Relaxed structures: I4/mmm MoSi2(001) on Pnma Ca3AsN(001)

6 cells of MoSi2(001) on 1 of Ca3AsN(001), with [100] along [100]; the film is strained by +4.6% and −1.0% in the plane and −0.1% along its normal. The learned potential PET-MAD placed the film on the substrate, for up to three pairs of terminations. DFT then relaxed up to 6 Å on each side of the interface, with the rest of the substrate held and the rest of the film rigid, and the same atoms of each slab alone.

The interface (14 As, 42 Ca, 18 Mo, 14 N and 36 Si atoms), relaxed in r2SCAN+rVV10:
124
Lattice="6.6902 0 0 0 9.4959 0 0 0 48" pbc="T T F"
Ca 5.351 4.737 6.75
Ca 5.352 0.02 6.753
N 3.469 4.758 7.915
Ca 3.136 7.123 7.85
N 3.468 9.485 7.916
Ca 3.171 2.375 7.981
As 6.565 2.381 8.049
As 6.498 7.124 8.094
Ca 1.4 4.808 9.255
Ca 1.4 9.437 9.256
Ca 4.75 4.848 9.875
Ca 4.748 9.39 9.877
Ca 6.66 2.374 11.083
N 0.011 0.014 11.248
N 0.011 4.734 11.248
As 3.225 7.122 11.236
As 3.395 2.374 11.268
Ca 0.06 7.122 11.385
Ca 1.872 0.17 12.696
Ca 1.872 4.578 12.696
Ca 5.217 0.17 13.095
Ca 5.217 4.578 13.095
Ca 3.374 7.122 14.336
N 3.345 0 14.57
As 0.086 2.374 14.564
N 3.345 4.748 14.57
As 6.604 7.122 14.576
Ca 3.316 2.374 14.804
Ca 1.473 4.918 16.045
Ca 1.473 9.326 16.045
Ca 4.818 4.918 16.444
Ca 4.818 9.326 16.444
Ca 6.661 2.374 17.686
N 0 0 17.92
As 3.431 2.374 17.926
N 0 4.748 17.92
As 3.259 7.122 17.913
Ca 0.029 7.122 18.153
Ca 1.872 0.17 19.395
Ca 1.872 4.578 19.395
Ca 5.217 0.17 19.794
Ca 5.217 4.578 19.794
Ca 3.374 7.122 21.036
N 3.345 0 21.269
As 0.086 2.374 21.263
N 3.345 4.748 21.269
As 6.604 7.122 21.276
Ca 3.316 2.374 21.503
Ca 1.473 4.918 22.745
Ca 1.473 9.326 22.745
Ca 4.818 4.918 23.144
Ca 4.818 9.326 23.144
Ca 6.56 2.375 24.419
As 3.476 2.375 24.458
N 0.01 4.779 24.639
N 0.01 9.468 24.637
As 3.289 7.122 24.673
Ca 0.116 7.124 24.893
Ca 1.989 0.333 25.967
Ca 1.99 4.417 25.967
Ca 5.239 0.101 26.594
Ca 5.237 4.654 26.595
As 0.152 2.377 27.612
N 3.234 0.088 27.884
N 3.232 4.668 27.889
Ca 3.451 7.127 28.008
As 6.52 7.131 28.231
Ca 3.796 2.378 28.554
Ca 1.287 0.034 29.044
Ca 1.279 4.724 29.04
Si 6.356 7.146 30.924
Si 2.792 7.154 31.056
Si 2.958 0.82 31.24
Si 6.137 0.852 31.19
Si 2.965 3.994 31.239
Si 6.131 3.963 31.19
Mo 1.21 2.406 32.393
Mo 4.542 2.406 32.417
Mo 1.194 5.565 32.36
Mo 4.566 5.606 32.376
Mo 1.192 8.74 32.357
Mo 4.567 8.704 32.374
Si 6.232 0.798 33.65
Si 6.231 4.014 33.65
Si 2.855 7.155 33.603
Si 6.249 7.154 33.613
Si 2.88 0.807 33.666
Si 2.881 4.006 33.667
Si 1.2 2.407 34.943
Si 1.203 5.583 34.945
Si 4.552 5.589 34.941
Si 1.203 8.727 34.945
Si 4.552 8.722 34.94
Si 4.555 2.407 34.96
Mo 2.877 0.825 36.237
Mo 6.222 0.825 36.237
Mo 2.877 3.99 36.237
Mo 6.222 3.99 36.237
Mo 2.877 7.155 36.237
Mo 6.222 7.155 36.237
Si 1.205 2.407 37.506
Si 4.55 2.407 37.506
Si 1.205 5.572 37.506
Si 4.55 5.572 37.506
Si 1.205 8.738 37.506
Si 4.55 8.738 37.506
Si 2.88 0.825 38.797
Si 6.225 0.825 38.797
Si 2.88 3.99 38.797
Si 6.225 3.99 38.797
Si 2.88 7.156 38.797
Si 6.225 7.156 38.797
Mo 1.207 2.408 40.055
Mo 4.552 2.408 40.055
Mo 1.207 5.573 40.055
Mo 4.552 5.573 40.055
Mo 1.207 8.738 40.055
Mo 4.552 8.738 40.055
Si 2.881 0.823 41.273
Si 6.226 0.823 41.273
Si 2.881 3.989 41.273
Si 6.226 3.989 41.273
Si 2.881 7.154 41.273
Si 6.226 7.154 41.273

The strained slab of I4/mmm MoSi2(001) alone (18 Mo and 36 Si atoms), relaxed in r2SCAN+rVV10:
54
Lattice="6.6902 0 0 0 9.4959 0 0 0 24" pbc="T T F"
Si 2.921 0.83 6.968
Si 6.266 0.83 6.968
Si 2.921 3.995 6.967
Si 6.266 3.995 6.968
Si 2.921 7.16 6.968
Si 6.266 7.16 6.968
Mo 1.248 2.412 8.142
Mo 4.594 2.412 8.142
Mo 1.248 5.578 8.142
Mo 4.594 5.578 8.142
Mo 1.248 8.743 8.142
Mo 4.594 8.743 8.142
Si 2.921 0.83 9.427
Si 6.266 0.83 9.427
Si 2.921 3.995 9.427
Si 6.266 3.995 9.427
Si 2.921 7.16 9.427
Si 6.266 7.16 9.427
Si 1.248 2.413 10.712
Si 4.594 2.413 10.712
Si 1.248 5.578 10.712
Si 4.594 5.578 10.712
Si 1.248 8.743 10.712
Si 4.594 8.743 10.712
Mo 2.921 0.83 12.004
Mo 6.266 0.83 12.004
Mo 2.921 3.995 12.004
Mo 6.266 3.995 12.004
Mo 2.921 7.16 12.004
Mo 6.266 7.16 12.004
Si 1.249 2.412 13.273
Si 4.594 2.412 13.273
Si 1.249 5.577 13.273
Si 4.594 5.577 13.273
Si 1.249 8.743 13.273
Si 4.594 8.743 13.273
Si 2.924 0.83 14.564
Si 6.269 0.83 14.564
Si 2.924 3.995 14.564
Si 6.269 3.995 14.564
Si 2.924 7.161 14.564
Si 6.269 7.161 14.564
Mo 1.251 2.413 15.822
Mo 4.596 2.413 15.822
Mo 1.251 5.578 15.822
Mo 4.596 5.578 15.822
Mo 1.251 8.743 15.822
Mo 4.596 8.743 15.822
Si 2.926 0.828 17.04
Si 6.271 0.828 17.04
Si 2.926 3.994 17.04
Si 6.271 3.994 17.04
Si 2.926 7.159 17.04
Si 6.271 7.159 17.04

The interface (14 As, 42 Ca, 18 Mo, 14 N and 36 Si atoms), relaxed in r2SCAN+rVV10:
124
Lattice="6.6902 0 0 0 9.4959 0 0 0 48" pbc="T T F"
Ca 5.495 0.031 6.749
Ca 1.103 4.737 6.672
N 3.012 4.757 7.813
Ca 3.396 7.095 7.788
Ca 3.325 2.394 7.931
N 3.589 9.481 7.886
As 6.66 2.392 8.062
As 6.621 7.099 8.095
Ca 1.516 9.416 9.264
Ca 5.029 4.783 9.491
Ca 1.702 4.892 9.685
Ca 4.812 9.408 9.864
Ca 6.671 2.369 11.08
As 3.408 2.396 11.223
As 3.308 7.096 11.224
N 0.033 0.012 11.267
N 6.681 4.734 11.282
Ca 6.665 7.127 11.4
Ca 1.872 0.17 12.711
Ca 1.872 4.578 12.711
Ca 5.217 0.17 13.11
Ca 5.217 4.578 13.11
Ca 3.374 7.122 14.352
N 3.345 0 14.586
As 0.086 2.374 14.579
N 3.345 4.748 14.586
As 6.604 7.122 14.592
Ca 3.316 2.374 14.819
Ca 1.473 4.918 16.061
Ca 1.473 9.326 16.061
Ca 4.818 4.918 16.46
Ca 4.818 9.326 16.46
Ca 6.661 2.374 17.702
N 0 0 17.935
As 3.431 2.374 17.942
N 0 4.748 17.935
As 3.259 7.122 17.929
Ca 0.029 7.122 18.169
Ca 1.872 0.17 19.411
Ca 1.872 4.578 19.411
Ca 5.217 0.17 19.81
Ca 5.217 4.578 19.81
Ca 3.374 7.122 21.051
N 3.345 0 21.285
As 0.086 2.374 21.279
N 3.345 4.748 21.285
As 6.604 7.122 21.291
Ca 3.316 2.374 21.519
Ca 1.473 4.918 22.76
Ca 1.473 9.326 22.76
Ca 4.818 4.918 23.159
Ca 4.818 9.326 23.159
Ca 0.038 2.365 24.391
As 3.372 2.399 24.534
N 6.672 4.744 24.6
As 3.253 7.109 24.617
N 6.678 9.494 24.619
Ca 0.015 7.118 24.852
Ca 1.918 0.206 26.007
Ca 4.979 4.392 26.196
Ca 1.653 4.628 26.422
Ca 5.229 0.17 26.658
As 0.103 2.405 27.796
As 0.036 7.11 27.837
N 3.198 0.046 27.899
N 3.568 4.7 27.93
Ca 3.38 7.106 27.858
Ca 3.246 2.404 28.486
Ca 5.433 4.921 29.204
Ca 1.342 9.312 29.159
Si 3.404 7.107 31.166
Si 3.417 0.707 31.315
Si 3.384 4.008 31.326
Si 0.057 7.108 31.271
Si 6.654 0.869 31.375
Si 0.157 3.836 31.373
Mo 1.767 2.329 32.539
Mo 5.043 2.384 32.539
Mo 1.715 5.513 32.526
Mo 5.079 5.551 32.519
Mo 1.725 8.66 32.516
Mo 5.085 8.698 32.525
Si 3.402 7.105 33.746
Si 0.066 0.757 33.806
Si 3.414 0.757 33.797
Si 0.048 3.959 33.806
Si 3.392 3.956 33.799
Si 0.057 7.106 33.788
Si 1.731 2.357 35.093
Si 5.074 2.357 35.093
Si 1.734 5.529 35.09
Si 5.066 5.535 35.089
Si 1.738 8.676 35.089
Si 5.071 8.681 35.091
Mo 0.057 0.774 36.382
Mo 3.402 0.774 36.382
Mo 0.057 3.94 36.382
Mo 3.402 3.94 36.382
Mo 0.057 7.105 36.382
Mo 3.402 7.105 36.382
Si 1.73 2.357 37.651
Si 5.075 2.357 37.651
Si 1.73 5.522 37.651
Si 5.075 5.522 37.651
Si 1.73 8.687 37.651
Si 5.075 8.687 37.651
Si 0.06 0.775 38.942
Si 3.405 0.775 38.942
Si 0.06 3.94 38.942
Si 3.405 3.94 38.942
Si 0.06 7.105 38.942
Si 3.405 7.105 38.942
Mo 1.733 2.357 40.2
Mo 5.078 2.357 40.2
Mo 1.733 5.523 40.2
Mo 5.078 5.523 40.2
Mo 1.733 8.688 40.2
Mo 5.078 8.688 40.2
Si 0.062 0.773 41.418
Si 3.407 0.773 41.418
Si 0.062 3.938 41.418
Si 3.407 3.938 41.418
Si 0.062 7.104 41.418
Si 3.407 7.104 41.418
